Relaxed structures: P42/nmc ZrO2(100) on P42/mnm MgF2(100)

3 cells of ZrO2(100) on 4 of MgF2(100), with [011] along [001]; the film is strained by +3.5% and −4.4% in the plane and −0.1% along its normal. The learned potential PET-MAD placed the film on the substrate, for up to three pairs of terminations. DFT then relaxed up to 6 Å on each side of the interface, with the rest of the substrate held and the rest of the film rigid, and the same atoms of each slab alone.

The interface (64 F, 32 Mg, 66 O and 33 Zr atoms), relaxed in r2SCAN+rVV10:
195
Lattice="6.0533 0 0 0 9.1727 0 0 0 51.2" pbc="T T F"
F 3.026 1.638 6.566
F 6.052 1.638 6.566
F 3.026 6.224 6.566
F 6.052 6.224 6.566
Mg 1.513 2.237 7.548
Mg 4.539 2.237 7.548
Mg 1.513 6.823 7.548
Mg 4.539 6.823 7.548
F 0 3.308 8.395
F 3.026 3.308 8.395
F 0 7.894 8.395
F 3.026 7.894 8.395
F 1.513 0.953 9.008
F 4.539 0.953 9.008
F 1.513 5.539 9.008
F 4.539 5.539 9.008
Mg 3.026 0.003 9.886
Mg 6.052 0.003 9.886
Mg 3.026 4.589 9.886
Mg 6.052 4.589 9.886
F 1.513 3.659 10.775
F 4.54 3.659 10.775
F 1.513 8.246 10.775
F 4.54 8.246 10.775
F 0 1.375 11.296
F 3.027 1.375 11.296
F 0 5.961 11.296
F 3.027 5.961 11.296
Mg 1.513 2.293 12.196
Mg 4.54 2.293 12.196
Mg 1.513 6.88 12.196
Mg 4.54 6.88 12.196
F 0 3.198 13.101
F 3.027 3.198 13.101
F 0 7.784 13.101
F 3.027 7.784 13.101
F 1.513 0.905 13.584
F 4.54 0.905 13.584
F 1.513 5.491 13.584
F 4.54 5.491 13.584
Mg 0 0 14.489
Mg 3.027 0 14.489
Mg 0 4.586 14.489
Mg 3.027 4.586 14.489
F 1.513 3.682 15.394
F 4.54 3.682 15.394
F 1.513 8.268 15.394
F 4.54 8.268 15.394
F 0 1.388 15.878
F 3.027 1.388 15.878
F 0 5.975 15.878
F 3.027 5.975 15.878
Mg 1.513 2.293 16.782
Mg 4.54 2.293 16.782
Mg 1.513 6.88 16.782
Mg 4.54 6.88 16.782
F 0 3.198 17.687
F 3.027 3.198 17.687
F 0 7.784 17.687
F 3.027 7.784 17.687
F 1.513 0.905 18.171
F 4.54 0.905 18.171
F 1.513 5.491 18.171
F 4.54 5.491 18.171
Mg 0 0 19.076
Mg 3.027 0 19.076
Mg 0 4.586 19.076
Mg 3.027 4.586 19.076
F 4.537 3.703 20.005
F 1.518 8.266 19.974
F 4.528 8.277 19.973
F 1.525 3.691 20.058
F 3.016 6 20.432
F 6.026 5.977 20.443
F 0.063 1.395 20.484
F 3.01 1.409 20.486
Mg 1.49 6.868 21.323
Mg 4.498 6.894 21.343
Mg 4.541 2.32 21.369
Mg 1.563 2.204 21.545
F 6.013 7.77 22.213
F 0.026 3.16 22.347
F 2.973 7.731 22.342
F 3.049 3.221 22.476
F 4.592 0.946 22.619
F 1.537 5.467 22.707
F 4.572 5.504 22.73
F 1.503 0.786 23.097
Mg 0.056 4.649 23.532
Mg 5.844 9.157 23.581
Mg 3.064 4.747 23.843
Mg 2.542 8.297 24.172
F 0.711 7.945 24.689
F 1.322 3.754 24.814
F 4.814 4.16 24.85
F 4.267 9.083 24.779
O 2.849 6.379 24.904
O 0.169 1.289 26.456
O 2.349 8.867 26.506
Zr 6.035 3.42 26.614
O 4.098 2.635 26.727
Zr 2.374 6.725 26.743
O 0.637 5.441 26.792
Zr 4.263 0.443 26.859
O 4.406 7.42 27.025
Zr 1.204 0.513 28.129
O 1.291 2.878 28.179
O 3.111 5.545 28.319
Zr 5.454 6.325 28.336
O 5.234 4.202 28.435
O 5.31 0.005 28.511
O 1.195 7.498 28.457
O 3.135 1.142 28.566
Zr 3.369 3.296 28.568
O 4.588 7.04 30.129
O 0.71 1.126 30.186
O 4.55 2.488 30.203
Zr 0.418 3.398 30.217
O 0.561 5.524 30.189
Zr 2.407 6.514 30.201
Zr 4.362 0.351 30.282
O 2.507 3.984 30.286
O 2.615 8.53 30.419
Zr 1.359 0.257 32.007
O 3.205 1.242 32.009
O 1.19 2.78 32.007
Zr 3.377 3.315 32.007
O 5.223 4.3 32.009
O 3.208 5.837 32.007
Zr 5.395 6.372 32.007
O 1.187 7.358 32.009
O 5.225 8.895 32.007
Zr 4.441 0.389 33.803
O 0.576 0.93 33.804
O 4.611 2.463 33.805
Zr 0.405 3.447 33.803
O 2.594 3.988 33.804
O 0.576 5.521 33.805
Zr 2.423 6.505 33.803
O 4.612 7.045 33.804
O 2.593 8.578 33.805
Zr 1.359 0.257 35.599
O 3.205 1.242 35.601
O 1.19 2.78 35.599
Zr 3.377 3.315 35.599
O 5.223 4.3 35.601
O 3.208 5.837 35.599
Zr 5.395 6.372 35.599
O 1.187 7.358 35.601
O 5.225 8.895 35.599
Zr 4.441 0.389 37.396
O 0.576 0.93 37.396
O 4.611 2.463 37.398
Zr 0.405 3.447 37.396
O 2.594 3.988 37.396
O 0.576 5.521 37.398
Zr 2.423 6.505 37.396
O 4.612 7.045 37.396
O 2.593 8.578 37.398
Zr 1.359 0.257 39.191
O 3.205 1.242 39.194
O 1.19 2.78 39.192
Zr 3.377 3.315 39.191
O 5.223 4.3 39.194
O 3.208 5.837 39.192
Zr 5.395 6.372 39.191
O 1.187 7.358 39.194
O 5.225 8.895 39.192
Zr 4.44 0.476 40.901
O 4.658 2.483 40.905
Zr 0.404 3.533 40.901
O 0.623 5.54 40.905
Zr 2.422 6.591 40.901
O 2.64 8.598 40.905
O 0.56 0.848 41.021
O 2.578 3.905 41.021
O 4.596 6.963 41.021
O 3.139 1.33 42.801
O 1.077 2.765 42.776
O 5.157 4.388 42.801
O 3.094 5.822 42.776
O 1.121 7.445 42.801
O 5.112 8.88 42.776
Zr 1.188 0.439 43.009
Zr 3.206 3.497 43.009
Zr 5.224 6.554 43.009
Zr 4.228 0.537 44.35
Zr 0.192 3.594 44.35
Zr 2.21 6.652 44.35
O 0.206 1.138 44.623
O 4.361 2.659 44.629
O 2.224 4.196 44.623
O 0.326 5.717 44.629
O 4.242 7.253 44.623
O 2.343 8.774 44.629

The strained slab of P42/nmc ZrO2(100) alone (66 O and 33 Zr atoms), relaxed in r2SCAN+rVV10:
99
Lattice="6.0533 0 0 0 9.1727 0 0 0 32" pbc="T T F"
O 0.201 1.15 6.989
O 4.351 2.67 6.988
O 2.219 4.208 6.991
O 0.315 5.727 6.987
O 4.234 7.258 6.989
O 2.336 8.786 6.988
Zr 4.228 0.541 7.253
Zr 0.193 3.596 7.253
Zr 2.211 6.651 7.254
Zr 1.191 0.447 8.599
Zr 3.209 3.505 8.602
Zr 5.226 6.562 8.599
O 3.149 1.328 8.813
O 1.091 2.764 8.822
O 5.168 4.385 8.813
O 3.109 5.821 8.824
O 1.132 7.442 8.812
O 5.126 8.879 8.82
O 0.55 0.879 10.58
O 2.568 3.937 10.581
O 4.587 6.996 10.581
Zr 4.427 0.474 10.691
O 4.639 2.493 10.693
Zr 0.391 3.532 10.691
O 0.603 5.551 10.694
Zr 2.409 6.59 10.691
O 2.621 8.609 10.693
Zr 1.354 0.266 12.407
O 3.199 1.251 12.409
O 1.184 2.788 12.407
Zr 3.372 3.324 12.407
O 5.217 4.309 12.409
O 3.202 5.846 12.407
Zr 5.389 6.381 12.407
O 1.181 7.366 12.409
O 5.22 8.904 12.407
Zr 4.435 0.398 14.204
O 0.57 0.939 14.204
O 4.606 2.472 14.206
Zr 0.399 3.456 14.204
O 2.588 3.997 14.204
O 0.57 5.529 14.206
Zr 2.417 6.513 14.204
O 4.606 7.054 14.204
O 2.588 8.587 14.206
Zr 1.354 0.266 15.999
O 3.199 1.251 16.002
O 1.184 2.788 16
Zr 3.372 3.324 15.999
O 5.217 4.309 16.002
O 3.202 5.846 16
Zr 5.389 6.381 15.999
O 1.181 7.366 16.002
O 5.22 8.904 16
Zr 4.435 0.398 17.796
O 0.57 0.939 17.797
O 4.606 2.472 17.798
Zr 0.399 3.456 17.796
O 2.588 3.997 17.797
O 0.57 5.529 17.798
Zr 2.417 6.513 17.796
O 4.606 7.054 17.797
O 2.588 8.587 17.798
Zr 1.354 0.266 19.592
O 3.199 1.251 19.594
O 1.184 2.788 19.592
Zr 3.372 3.324 19.592
O 5.217 4.309 19.594
O 3.202 5.846 19.592
Zr 5.389 6.381 19.592
O 1.181 7.366 19.594
O 5.22 8.904 19.592
Zr 4.434 0.484 21.302
O 4.653 2.491 21.306
Zr 0.399 3.542 21.302
O 0.617 5.549 21.306
Zr 2.417 6.6 21.302
O 2.635 8.607 21.306
O 0.555 0.856 21.422
O 2.572 3.914 21.422
O 4.59 6.971 21.422
O 3.133 1.339 23.202
O 1.071 2.774 23.176
O 5.151 4.396 23.202
O 3.089 5.831 23.176
O 1.115 7.454 23.202
O 5.106 8.889 23.176
Zr 1.183 0.448 23.409
Zr 3.2 3.506 23.409
Zr 5.218 6.563 23.409
Zr 4.222 0.546 24.75
Zr 0.187 3.603 24.75
Zr 2.204 6.661 24.75
O 0.201 1.147 25.023
O 4.356 2.668 25.029
O 2.218 4.204 25.023
O 0.32 5.726 25.029
O 4.236 7.262 25.023
O 2.338 8.783 25.029
